Relaxed surfaces of AlFe5S8 (R-3m)

Miller indices refer to the conventional cell with roughly a = 7.0 Å, c = 17.2 Å. A slab's termination, or an adsorbate's site, needn't be the most stable one. Unless it was free, the lattice is the bulk crystal's, which may come from another functional.

A (0001) slab (2 Al, 10 Fe and 16 S atoms, net moment 8.6 μB), relaxed in r2SCAN with the first 11 atoms held:
28
Lattice="6.9784 0 0 -3.4892 6.0435 0 0 0 25.0742" pbc="T T F"
S 0 0 11.345
S -1.658 3.072 11.392
S 1.658 3.072 11.392
S 0 5.943 11.392
Fe 3.489 2.014 12.203
Al 0 4.029 12.871
Fe 0 0 13.54
S 3.489 2.014 14.397
S 0 2.115 14.351
S -1.658 4.986 14.351
S 1.658 4.986 14.351
Al 0 0 7.428
Fe 3.489 2.014 7.821
S 1.688 0.975 8.524
S 5.29 0.975 8.524
S 3.489 4.094 8.524
S 0 4.029 8.57
Fe 0 2.082 9.943
Fe -1.686 5.002 9.943
Fe 1.686 5.002 9.943
Fe 3.489 0.031 15.908
Fe 1.772 3.006 15.908
Fe 5.207 3.006 15.908
Fe 0 0 16.429
S 0 4.029 17.108
S 1.789 1.033 17.189
S 5.189 1.033 17.189
S 3.489 3.978 17.189

A (01-12) slab (3 Al, 15 Fe and 24 S atoms, net moment 9.9 μB), relaxed in r2SCAN with the first 14 atoms held:
42
Lattice="6.9784 0 0 0 7.0631 0 0 0 27.8886" pbc="T T F"
S 3.489 3.739 12.034
S 3.489 0.064 12.056
S 0 3.72 12.143
Fe 1.745 5.424 12.099
Fe 5.234 5.424 12.099
S 0 0.045 12.165
Fe 3.489 1.866 13.308
S 1.658 5.47 14.523
S 5.321 5.47 14.523
Al 0 0.168 14.581
S 1.658 1.93 14.639
S 5.321 1.93 14.639
Fe 0 3.7 14.581
Fe 3.489 5.533 15.855
S 0 3.411 6.99
S 0 0.199 7.056
S 3.489 0.278 7.081
S 3.489 3.416 7.215
Fe 1.73 1.794 7.411
Fe 5.248 1.794 7.411
Fe 0 5.31 8.199
Fe 3.489 0.072 9.469
Al 3.489 3.663 9.551
S 1.818 5.375 9.629
S 5.161 5.375 9.629
S 1.836 1.854 9.704
S 5.142 1.854 9.704
Fe 0 1.91 10.95
S 3.489 0.212 17.076
Fe 1.975 1.937 17.054
Fe 5.003 1.937 17.054
S 0 3.737 17.079
S 3.489 3.702 17.086
S 0 0.402 17.19
Fe 0 5.469 18.558
Fe 0 2.269 18.804
Fe 3.489 0.26 19.35
Al 3.489 3.974 19.379
S 1.988 2.103 19.752
S 4.99 2.103 19.752
S 1.894 5.608 19.823
S 5.084 5.608 19.823
